Relaxed structures: Pnma GeS(100) on R3m InGaZnO4(11-20)

6 cells of GeS(100) on 2 of InGaZnO4(11-20), with [01-1] along [1-100]; the film is strained by +3.0% and +0.1% in the plane and −0.6% along its normal. The learned potential PET-MAD placed the film on the substrate, for up to three pairs of terminations. DFT then relaxed up to 6 Å on each side of the interface, with the rest of the substrate held and the rest of the film rigid, and the same atoms of each slab alone.

The strained slab of Pnma GeS(100) alone (60 Ge and 60 S atoms), relaxed in r2SCAN+rVV10:
120
Lattice="5.7329 0 0 -1.911 17.1474 0 0 0 38.4" pbc="T T F"
Ge 2.282 0.315 7.375
Ge 0.054 3.173 7.375
Ge 3.558 6.031 7.375
Ge 1.328 8.89 7.376
Ge -0.902 11.747 7.374
Ge 2.602 14.605 7.375
S 2.418 2.731 7.667
S 0.189 5.589 7.667
S 3.692 8.448 7.666
S 1.462 11.306 7.667
S -0.767 14.163 7.668
S 2.735 17.021 7.668
S 5.295 2.743 9.694
S 3.068 5.601 9.695
S 0.837 8.458 9.695
S 4.34 11.317 9.693
S 2.11 14.175 9.695
S -0.119 17.031 9.694
Ge 5.16 0.322 9.995
Ge 2.931 3.18 9.993
Ge 0.704 6.038 9.994
Ge 4.205 8.896 9.993
Ge 1.975 11.754 9.994
Ge -0.255 14.611 9.995
Ge 3.154 1.058 12.649
Ge 0.924 3.916 12.649
Ge 4.428 6.774 12.649
Ge 2.198 9.632 12.649
Ge -0.032 12.49 12.649
Ge 3.472 15.348 12.649
S 0.792 1.496 12.949
S 4.296 4.354 12.949
S 2.066 7.212 12.949
S -0.163 10.07 12.949
S 3.34 12.928 12.949
S 1.111 15.785 12.949
S 3.65 1.503 14.992
S 1.421 4.361 14.992
S 4.924 7.219 14.992
S 2.695 10.077 14.992
S 0.465 12.935 14.992
S 3.969 15.793 14.992
Ge 0.285 1.069 15.293
Ge 3.788 3.927 15.293
Ge 1.559 6.785 15.293
Ge -0.671 9.643 15.293
Ge 2.833 12.501 15.293
Ge 0.603 15.359 15.293
Ge 2.32 0.423 17.873
Ge 0.091 3.281 17.873
Ge 3.594 6.139 17.873
Ge 1.365 8.997 17.873
Ge -0.865 11.855 17.873
Ge 2.639 14.713 17.873
S 2.454 2.846 18.176
S 0.224 5.704 18.176
S 3.727 8.562 18.176
S 1.498 11.42 18.176
S -0.731 14.278 18.176
S 2.772 17.136 18.176
S 5.326 2.842 20.216
S 3.096 5.7 20.216
S 0.867 8.558 20.216
S 4.37 11.416 20.216
S 2.141 14.274 20.216
S -0.089 17.132 20.216
Ge 5.192 0.421 20.52
Ge 2.963 3.279 20.52
Ge 0.733 6.137 20.52
Ge 4.237 8.995 20.52
Ge 2.007 11.853 20.52
Ge -0.222 14.71 20.52
Ge 3.154 1.058 23.101
Ge 0.924 3.916 23.101
Ge 4.428 6.774 23.101
Ge 2.198 9.632 23.101
Ge -0.032 12.49 23.101
Ge 3.472 15.348 23.101
S 0.792 1.496 23.401
S 4.296 4.354 23.401
S 2.066 7.212 23.401
S -0.163 10.07 23.401
S 3.34 12.928 23.401
S 1.111 15.785 23.401
S 3.65 1.503 25.443
S 1.421 4.361 25.443
S 4.924 7.219 25.443
S 2.695 10.077 25.443
S 0.465 12.935 25.443
S 3.969 15.793 25.443
Ge 0.285 1.069 25.745
Ge 3.788 3.927 25.745
Ge 1.559 6.785 25.745
Ge -0.671 9.643 25.745
Ge 2.833 12.501 25.745
Ge 0.603 15.359 25.745
Ge 2.277 0.309 28.427
Ge 0.048 3.167 28.427
Ge 3.551 6.025 28.427
Ge 1.322 8.883 28.427
Ge -0.908 11.741 28.427
Ge 2.596 14.599 28.427
S 2.411 2.734 28.732
S 0.182 5.592 28.732
S 3.685 8.45 28.732
S 1.456 11.308 28.732
S -0.774 14.166 28.732
S 2.73 17.023 28.732
S 5.271 2.722 30.745
S 3.041 5.58 30.745
S 0.812 8.438 30.745
S 4.315 11.296 30.745
S 2.086 14.154 30.745
S -0.144 17.012 30.745
Ge 5.129 0.303 31.058
Ge 2.9 3.161 31.058
Ge 0.67 6.019 31.058
Ge 4.174 8.877 31.058
Ge 1.944 11.735 31.058
Ge -0.285 14.592 31.058
